Relaxed structures: amorphous Ge17Se55Te28

A learned potential made each cell by melting and quenching, and DFT then relaxed it at 0 K.

A cell of the glass, with its volume free (Ge17Se55Te28), relaxed in r2SCAN+rVV10:
100
Lattice="14.8697 0 0 0 14.8697 0 0 0 14.8697" pbc="T T T"
Se 12.8 0.729 0.111
Ge 10.444 1.013 0.058
Se 9.695 13.627 0.061
Se 7.659 8.717 0.238
Se 4.506 12.471 0.342
Se 0.682 13.458 0.416
Te 1.883 9.558 0.908
Te 5.314 8.889 1.203
Ge 8.368 6.771 1.388
Te 13.873 2.731 1.464
Te 2.888 14.086 1.492
Se 9.412 2.445 1.662
Te 3.462 3.075 1.819
Te 2.766 5.707 1.902
Se 13.522 6.506 1.892
Ge 0.452 11.527 1.853
Se 13.154 10.478 2.039
Se 6.615 5.264 2.115
Ge 9.454 13.532 2.442
Ge 14.038 8.487 3.089
Se 8.772 11.349 3.087
Se 11.649 14.168 3.118
Te 0.401 5.09 3.324
Se 9.561 7.548 3.291
Se 1.544 8.659 3.313
Se 7.648 14.787 3.34
Te 14.783 0.914 3.379
Se 4.843 11.893 3.715
Te 5.521 9.403 3.874
Ge 7.06 12.623 4.137
Te 1.224 12.394 4.221
Se 6.152 6.231 4.258
Se 4.68 0.203 4.906
Te 12.386 5.721 4.866
Ge 8.43 6.272 4.926
Se 2.244 3.387 5.037
Se 13.052 8.239 5.241
Se 9.186 4.028 5.268
Te 13.879 11.293 5.501
Se 11.467 14.204 5.477
Te 14.222 2.145 5.754
Te 5.208 2.582 5.78
Te 2.71 5.722 5.922
Se 11.644 1.58 5.978
Se 7.16 12.373 6.493
Se 3.521 9.296 6.696
Ge 5.264 13.776 6.861
Te 1.56 14.704 6.975
Te 7.529 1.787 7.086
Se 8.853 7.163 7.08
Se 4.92 5.425 7.171
Se 1.308 8.657 7.284
Ge 9.892 5.018 7.362
Se 12.269 5.125 7.363
Se 0.07 10.612 7.715
Se 3.237 12.924 7.814
Te 2.71 1.828 8.526
Te 5.293 8.984 8.471
Se 6.148 0.269 8.617
Te 0.61 3.572 9.118
Se 13.493 2.026 9.314
Se 9.134 3.886 9.322
Se 3.845 5.012 9.317
Se 13.114 13.062 9.26
Se 5.452 11.368 9.495
Se 9.204 12.18 9.698
Te 14.513 7.052 9.859
Se 11.658 9.283 10.269
Se 1.533 11.197 10.467
Te 11.018 13.738 10.55
Se 5.642 4.926 10.773
Te 5.206 2.102 11.051
Te 9.786 5.565 11.115
Se 7.683 8.793 11.053
Ge 9.61 10.252 11.057
Ge 14.591 12.617 11.088
Te 1.902 7.909 11.188
Ge 6.14 10.552 11.602
Se 4.307 14.413 11.596
Te 13.543 1.362 11.798
Se 0.705 14.712 11.778
Se 11.958 4.623 12.108
Ge 13.638 6.314 12.174
Te 2.575 5.448 12.282
Ge 12.315 9.841 12.483
Se 4.289 9.461 12.701
Se 9.731 2.154 12.936
Te 2.671 11.427 12.883
Se 13.549 11.831 13.048
Se 7.226 12.106 13.041
Se 10.191 10.455 13.346
Se 0.323 5.069 13.503
Ge 5.528 13.778 13.466
Ge 5.403 2.412 13.597
Se 13.328 8.115 13.715
Se 6.671 4.41 14.036
Se 3.125 2.611 14.187
Ge 8.895 3.676 14.551
Se 6.533 0.663 14.704
Se 9.989 5.777 14.784

A cell of the glass, with its volume free (Ge17Se55Te28), relaxed in r2SCAN+rVV10:
100
Lattice="14.8246 0 0 0 14.8246 0 0 0 14.8246" pbc="T T T"
Ge 6.506 9.019 0.112
Ge 9.856 4.085 0.426
Se 5.06 7.102 0.365
Se 8.771 8.379 0.404
Se 3.296 13.682 0.637
Se 14.173 13.826 0.638
Se 0.477 10.417 0.749
Se 7.7 1.028 0.937
Se 11.688 11.094 0.894
Ge 13.21 9.279 0.999
Se 4.381 3.03 1.057
Ge 6.723 3.166 1.267
Se 9.838 1.896 1.509
Se 2.062 8.841 1.477
Ge 12.531 6.295 1.584
Se 5.66 10.731 1.559
Se 12.8 2.464 1.844
Ge 1.315 14.216 1.848
Te 14.325 4.472 1.926
Se 10.306 5.682 2.126
Te 7.861 11.871 2.105
Se 1.501 1.643 2.613
Se 4.661 14.122 2.551
Ge 3.851 1.497 2.817
Se 13.153 8.064 3.045
Se 7.468 4.085 3.332
Se 3.695 5.648 3.625
Te 11.682 13.597 3.62
Se 0.945 12.921 3.833
Se 9.85 9.707 4.318
Ge 5.394 4.245 4.471
Te 13.972 14.412 4.868
Se 4.521 2.096 5.002
Se 11.592 4.683 5.001
Te 4.808 9.118 5.01
Te 1.285 9.918 5.274
Te 10.051 12.087 5.312
Se 0.962 7.406 5.355
Te 7.615 0.984 5.527
Ge 4.146 6.737 5.706
Te 6.459 13.261 5.75
Se 13.642 10.514 5.789
Se 10.918 8.446 6.07
Te 9.378 4.564 6.24
Te 13.686 4.963 6.395
Te 3.84 13.736 6.406
Se 9.814 0.187 6.55
Se 5.872 5.283 6.549
Se 14.304 2.583 6.996
Se 2.261 6.561 7.141
Te 9.035 7.243 7.264
Te 4.633 10.459 7.561
Ge 13.753 11.542 7.952
Se 12.485 13.579 8.236
Te 13.301 7.788 8.316
Se 1.09 12.472 8.258
Se 4.053 2.513 8.521
Te 8.418 14.203 8.764
Te 8.248 9.956 8.974
Te 4.39 14.735 8.971
Te 5.814 8.603 9.21
Te 11.016 4.608 9.319
Ge 14.251 2.673 9.367
Se 12.852 10.063 9.568
Se 1.844 8.999 9.714
Se 0.744 0.769 9.796
Te 7.764 2.531 9.771
Te 10.601 12.917 9.868
Ge 2.084 11.339 10.115
Se 4.339 11.996 10.147
Ge 2.366 2.49 10.157
Se 0.895 4.39 10.18
Se 12.096 2.513 10.348
Se 7.503 5.046 10.336
Te 4.995 5.513 10.52
Te 12.786 6.379 10.624
Te 9.751 8.454 10.763
Se 7.476 12.695 10.915
Te 0.392 8.611 11.786
Te 6.047 14.561 11.922
Se 12.87 14.287 12.033
Se 7.704 1.622 12.19
Se 3.35 2.037 12.312
Se 10.886 10.151 12.277
Se 1.038 11.622 12.279
Se 2.001 13.845 12.595
Se 6.189 9.553 12.665
Te 4.277 4.392 12.892
Se 1.89 6.828 12.868
Se 3.952 10.202 13.027
Se 0.035 2.334 13.422
Ge 14.784 14.78 13.358
Se 11.458 4.24 13.504
Se 11.417 0.308 13.726
Ge 12.648 2.305 14.266
Se 12.631 7.502 14.343
Ge 3.196 8.277 14.267
Se 7.695 4.529 14.387
Ge 9.837 10.353 14.406
Se 8.559 12.363 14.532

A cell of the glass, with its volume free (Ge17Se55Te28), relaxed in r2SCAN+rVV10:
100
Lattice="14.7731 0 0 0 14.7731 0 0 0 14.7731" pbc="T T T"
Se 12.809 5.064 0.032
Te 7.338 6.435 0.058
Se 4.673 8.571 0.304
Se 0.789 12.632 0.285
Ge 8.946 14.144 0.391
Se 8.98 4.529 0.457
Se 3.529 0.377 0.891
Se 10.885 0.631 1.012
Se 7.066 0.669 0.975
Se 10.643 8.033 1.085
Se 13.316 2.974 1.22
Te 0.533 10.236 1.169
Se 2.202 3.748 1.347
Ge 10.887 5.699 1.305
Se 9.164 11.956 1.328
Te 4.674 3.107 1.419
Se 5.722 11.866 1.729
Te 12.556 10.885 1.922
Te 5.474 5.842 2
Ge 5.365 14.198 2.084
Se 14.588 6.919 2.204
Te 3.55 10.665 2.466
Ge 0.772 13.408 2.536
Se 0.802 0.944 3.151
Ge 10.409 0.712 3.339
Se 1.87 7.067 3.35
Se 13.285 12.913 3.357
Ge 1.98 4.689 3.537
Se 11.175 5.057 3.581
Se 8.734 2.342 3.778
Se 2.619 12.656 3.835
Ge 13.379 5.879 4.064
Se 12.07 9.431 4.079
Se 9.678 13.349 4.09
Te 8.81 7.705 4.283
Se 5.264 0.109 4.394
Se 14.706 3.931 4.477
Se 11.978 1.729 4.844
Te 6.76 5.953 4.826
Te 7.622 10.135 4.83
Se 0.724 9.715 4.958
Ge 7.379 0.955 5.14
Se 3.66 4.125 5.123
Te 14.111 0.43 5.207
Se 4.131 8.385 5.777
Te 13.222 10.568 6.024
Se 8.741 14.037 6.15
Se 13.255 7.074 6.189
Ge 2.262 9.481 6.698
Te 2.534 5.772 6.835
Se 6.789 2.516 6.854
Se 10.59 11.48 7.121
Te 8.102 10.156 7.496
Se 2.972 11.571 7.62
Te 6.612 5.838 7.721
Se 0.865 4.033 7.836
Se 0.789 12.358 7.832
Te 12.639 5.436 7.98
Se 10.057 6.117 8.083
Te 5.678 8.403 8.141
Se 4.223 1.283 8.379
Se 1.24 8.213 8.476
Se 10.511 2.362 8.583
Ge 8.187 1.899 8.687
Te 1.969 0.563 9.273
Se 7.718 14.464 9.332
Ge 11.27 11.67 9.368
Ge 9.768 4.379 9.665
Se 11.574 13.981 9.702
Se 13.081 10.275 10.003
Ge 5.461 0.093 10.074
Ge 1.478 4.209 10.139
Ge 0.166 11.733 10.099
Se 7.563 3.598 10.24
Te 3.017 8.742 10.326
Te 3.756 5.51 10.386
Te 7.014 7.388 10.586
Se 9.452 10.805 10.639
Se 4.635 12.781 10.632
Se 1.729 2.121 11.253
Se 14.427 4.866 11.531
Se 1.722 10.681 11.507
Se 0.15 13.652 11.545
Se 10.751 4.864 11.764
Te 10.37 7.432 11.77
Te 14.717 7.361 11.762
Se 6.845 9.649 11.859
Ge 12.597 13.965 11.857
Se 5.412 1.226 12.19
Se 12.323 1.454 12.506
Ge 9.779 11.94 12.703
Se 8.766 14.074 12.793
Te 4.661 10.08 13.048
Te 3.346 5.268 13.113
Te 4.108 13.947 13.091
Se 12.055 12.151 13.315
Te 12.267 7.985 13.721
Te 1.993 7.544 13.832
Te 14.37 1.848 14.013
Se 8.58 10.59 14.235

A cell of the glass, with its volume free (Ge17Se55Te28), relaxed in r2SCAN+rVV10:
100
Lattice="14.8329 0 0 0 14.8329 0 0 0 14.8329" pbc="T T T"
Se 11.669 4.357 0.095
Se 8.543 2.611 0.179
Ge 3.72 9.174 0.196
Se 8.046 6.492 0.298
Se 4.162 6.861 0.364
Te 11.008 9.698 0.432
Te 4.678 1.351 0.511
Ge 12.087 12.083 0.53
Te 5.266 12.956 0.51
Se 3.261 3.555 0.69
Ge 0.757 7.406 0.884
Se 13.295 7.541 1.524
Se 14.262 12.31 1.456
Se 11.008 0.558 1.691
Se 14.347 2.098 1.689
Se 7.566 12.35 1.651
Ge 1.803 2.513 2.237
Se 10.658 13.097 2.161
Se 4.313 9.768 2.404
Te 3.446 12.139 2.477
Se 2.862 0.416 2.76
Se 2.016 6.897 2.832
Te 7.213 0.769 3.177
Ge 10.713 1.567 3.847
Te 6.058 6.726 3.884
Te 7.232 11.227 3.892
Se 7.837 8.566 3.998
Se 12.346 3.268 4.073
Se 8.603 2.67 4.229
Se 10.968 6.68 4.177
Se 1.608 3.721 4.281
Se 1.144 14.658 4.402
Te 0.249 7.204 4.728
Te 14.643 9.901 4.665
Se 1.972 11.024 5.451
Te 7.096 14.043 5.452
Ge 1.345 1.791 5.647
Se 10.377 14.807 5.608
Te 10.834 4.614 5.726
Te 3.868 8.742 5.712
Se 4.591 13.367 5.72
Te 10.835 8.573 5.842
Se 12.269 13.388 5.807
Se 5.06 6.428 6.218
Se 14.186 2.013 6.883
Te 6.541 10.094 6.968
Se 3.296 1.822 7.057
Se 8.672 6.42 7.168
Te 13.147 8.114 7.325
Te 7.308 4.36 7.705
Se 0.475 13.134 7.922
Te 2.485 9.328 7.964
Ge 11.884 13.23 8.175
Te 4.307 13.725 8.197
Se 0.968 4.813 8.258
Te 9.445 2.734 8.48
Se 9.618 12.768 8.491
Ge 14.556 0.456 8.635
Se 12.112 6.187 8.769
Ge 2.293 2.938 8.889
Se 13.609 11.75 8.978
Te 9.139 9.767 9.1
Te 5.325 11.182 9.068
Te 7.551 0.976 9.283
Se 8.502 7.328 9.404
Se 3.757 7.565 9.399
Se 12.344 0.364 9.453
Ge 1.911 6.205 9.95
Se 4.147 3.703 10.128
Se 1.098 1.435 10.318
Se 11.491 10.096 10.373
Se 0.297 7.698 10.778
Ge 13.138 6.391 10.88
Se 9.102 13.229 11.073
Se 13.327 4.046 11.397
Se 6.911 1.771 11.629
Se 2.693 4.755 11.68
Te 4.574 13.806 11.67
Se 9.445 4.896 11.782
Se 6.021 8.231 12.031
Ge 10.528 11.549 12.015
Se 2.859 11.806 12.017
Te 0.443 12.616 11.993
Se 10.965 1.429 12.334
Ge 11.311 3.75 12.639
Se 12.103 7.577 12.675
Se 5.942 4.576 12.858
Te 3.172 0.87 12.997
Ge 8.726 1.148 13.114
Se 12.163 12.932 13.148
Te 5.578 10.296 13.531
Se 9.193 10.408 13.623
Se 8.494 13.737 13.645
Ge 8.143 4.563 13.73
Ge 6.058 6.721 13.81
Se 0.516 5.613 14.142
Te 14.43 1.267 14.175
Ge 13.052 6.215 14.378
Se 1.406 9.424 14.57
Te 0.914 13.623 14.599

A cell of the glass, with its volume free (Ge17Se55Te28), relaxed in r2SCAN+rVV10:
100
Lattice="14.8033 0 0 0 14.8033 0 0 0 14.8033" pbc="T T T"
Se 9.871 0.043 0.121
Se 3.795 7.417 0.249
Se 0.158 9.055 0.253
Te 7.426 2.607 0.531
Te 11.006 3.165 0.791
Ge 1.501 7.198 0.846
Ge 10.141 5.61 0.937
Se 11.859 7.263 0.941
Se 10.045 11.098 1.03
Te 8.009 9.488 1.319
Se 4.132 12.071 1.919
Ge 0.074 1.619 2.016
Se 3.278 3.995 1.969
Se 13.079 0.087 2.309
Te 4.954 8.323 2.324
Se 8.55 5.941 2.647
Se 14.192 3.795 2.662
Se 7.4 13.152 2.693
Te 5.166 14.29 2.922
Te 1.935 11.506 2.967
Se 6.702 2.611 3.093
Se 10.642 2.539 3.239
Se 1.109 7.03 3.19
Ge 11.72 7.741 3.231
Ge 1.469 4.679 3.328
Se 1.855 0.799 3.395
Se 13.3 9.533 3.408
Ge 8.679 3.787 3.679
Se 5.284 6.335 3.86
Se 9.826 8.859 4.159
Se 12.079 5.707 4.357
Se 7.456 11.593 4.443
Se 11.24 12.569 4.698
Ge 11.64 10.231 4.956
Ge 1.19 1.932 5.421
Se 2.884 11.219 5.402
Se 13.654 1.553 5.52
Se 8.909 0.308 5.598
Se 1.942 4.192 5.614
Ge 9.087 12.741 5.696
Te 3.759 7.288 5.786
Te 14.391 13.863 5.858
Se 8.714 4.131 6.02
Se 0.633 10.877 6.164
Ge 10.667 5.542 6.291
Se 5.976 2.39 6.816
Se 13.791 7.87 6.864
Se 12.582 9.887 7.182
Te 2.051 0.286 7.272
Ge 7.286 0.461 7.313
Se 5.702 13.505 7.272
Se 9.818 7.439 7.412
Se 5.11 6.001 7.546
Se 12.166 4.357 7.69
Se 6.073 9.736 7.842
Se 9.228 11.648 7.796
Te 12.448 13.562 7.836
Ge 1.222 10.332 8.436
Se 2.477 8.281 8.505
Ge 6.936 11.862 8.458
Te 4.101 1.917 8.568
Ge 13.003 6.376 8.634
Te 3.463 4.634 8.932
Se 2.95 11.852 9.051
Ge 4.166 9.799 9.236
Se 8.633 0.516 9.26
Te 7.946 5.174 9.28
Se 11.134 7.55 9.588
Se 14.141 10.151 9.774
Se 13.614 14.174 10.001
Te 13.644 1.933 10.225
Se 14.507 5.782 10.281
Te 7.985 7.497 10.793
Se 6.869 12.176 10.795
Te 6.807 14.759 10.911
Te 1.479 2.397 11.081
Se 10.617 10.546 11.104
Te 6.753 3.586 11.174
Te 2.395 14.542 11.31
Se 4.511 9.592 11.566
Te 5.42 7.224 11.76
Te 12.669 7.432 12.033
Te 10.583 12.903 12.061
Te 14.668 11.572 12.211
Se 8.826 2.571 12.414
Se 10.241 4.48 12.463
Te 0.413 8.888 12.458
Se 11.223 9.313 13.053
Se 3.839 3.689 13.184
Se 9.045 6.071 13.677
Te 2.959 13.628 13.828
Se 6.916 10.117 13.922
Se 6.807 12.488 14.111
Te 5.116 1.696 14.22
Se 0.631 5.527 14.208
Ge 9.197 12.665 14.262
Se 0.678 1.78 14.535
Te 12.425 14.106 14.721
Ge 2.061 3.711 14.771
Te 0.538 12.623 14.769

A cell of the glass, with its volume free (Ge17Se55Te28), relaxed in r2SCAN+rVV10:
100
Lattice="14.8475 0 0 0 14.8475 0 0 0 14.8475" pbc="T T T"
Ge 3.946 2.699 0.083
Te 14.435 10.222 0.203
Ge 7.736 9.567 0.363
Se 2.227 6.26 0.528
Se 5.408 9.028 0.513
Te 12.748 6.451 0.719
Te 11.869 9.086 0.739
Se 2.436 4.016 1.318
Ge 9.057 12.229 1.383
Se 11.409 12.412 1.358
Se 3.582 0.804 1.492
Te 9.21 1.305 1.625
Te 12.822 1.963 1.911
Te 6.842 3.621 2.206
Se 5.846 6.014 2.401
Se 9.632 7.052 2.545
Se 8.436 10.223 2.547
Se 7.983 14.085 2.477
Te 10.91 4.702 2.62
Te 0.797 6.671 2.647
Se 0.113 1.862 3.368
Se 13.95 12.992 3.466
Se 2.63 9.934 3.71
Te 11.741 11.745 3.92
Se 2.907 6.177 4.031
Te 7.575 6.939 3.999
Se 5.685 12.477 4.01
Se 2.378 13.785 4.213
Se 9.235 3.695 4.415
Te 13.08 8.734 4.563
Se 11.537 0.577 4.726
Ge 3.547 11.81 4.838
Ge 13.63 1.599 5.302
Ge 2.991 8.177 5.288
Se 6.988 11.056 5.336
Ge 0.389 13.301 5.436
Ge 10.727 2.545 5.821
Se 4.551 4.206 5.954
Te 14.413 6.71 5.973
Se 5.231 8.147 6.144
Se 6.256 2.645 6.169
Se 12.803 3.617 6.267
Te 12.944 10.565 6.737
Se 0.609 11.469 6.841
Se 14.782 0.313 6.88
Te 4.97 0.469 6.878
Se 1.444 7.983 7.109
Te 10.071 9.431 7.082
Se 9.864 5.701 7.169
Se 3.703 11.689 7.214
Ge 6.088 11.816 7.402
Se 9.494 1.914 7.752
Te 4.939 6.196 7.772
Se 6.928 14.029 7.937
Te 2.017 3.327 8.378
Se 12.011 12.628 8.732
Ge 9.517 4.043 8.837
Te 10.891 7.418 8.859
Te 9.324 11.372 8.937
Se 6.825 10.324 9.027
Te 2.993 0.239 9.384
Se 3.846 8.066 9.768
Se 3.962 4.097 9.928
Te 14.754 2.602 9.973
Te 14.631 6.802 9.961
Se 11.588 4.421 10.082
Se 7.652 4.493 10.217
Se 3.983 12.929 10.412
Se 0.284 11.077 10.675
Ge 12.822 11.635 10.665
Te 0.571 0.1 10.939
Se 10.658 1.282 10.905
Te 6.821 2.142 10.926
Ge 3.357 6.174 11.033
Se 11.94 9.476 11.238
Ge 14.276 8.956 11.4
Te 10.042 13.716 11.477
Te 6.104 13.74 11.553
Se 1.16 5.818 11.864
Te 7.567 8.734 11.937
Se 3.498 9.835 12.145
Ge 8.93 1.918 12.507
Ge 11.496 4.121 12.499
Se 12.178 12.962 12.579
Se 3.149 1.858 12.849
Se 4.728 6.075 12.977
Se 12.63 6.125 12.99
Ge 5.202 8.444 13.048
Se 12.781 2.154 13.083
Se 9.374 4.012 13.543
Se 0.288 8.299 13.555
Se 1.626 13.198 13.745
Se 8.629 7.711 14.02
Se 8.304 11.562 14.047
Se 5.539 13.662 14.041
Se 9.258 0.178 14.109
Ge 3.426 14.726 14.13
Te 2.8 11.083 14.479
Se 6.221 3.326 14.625
Se 14.152 3.056 14.786
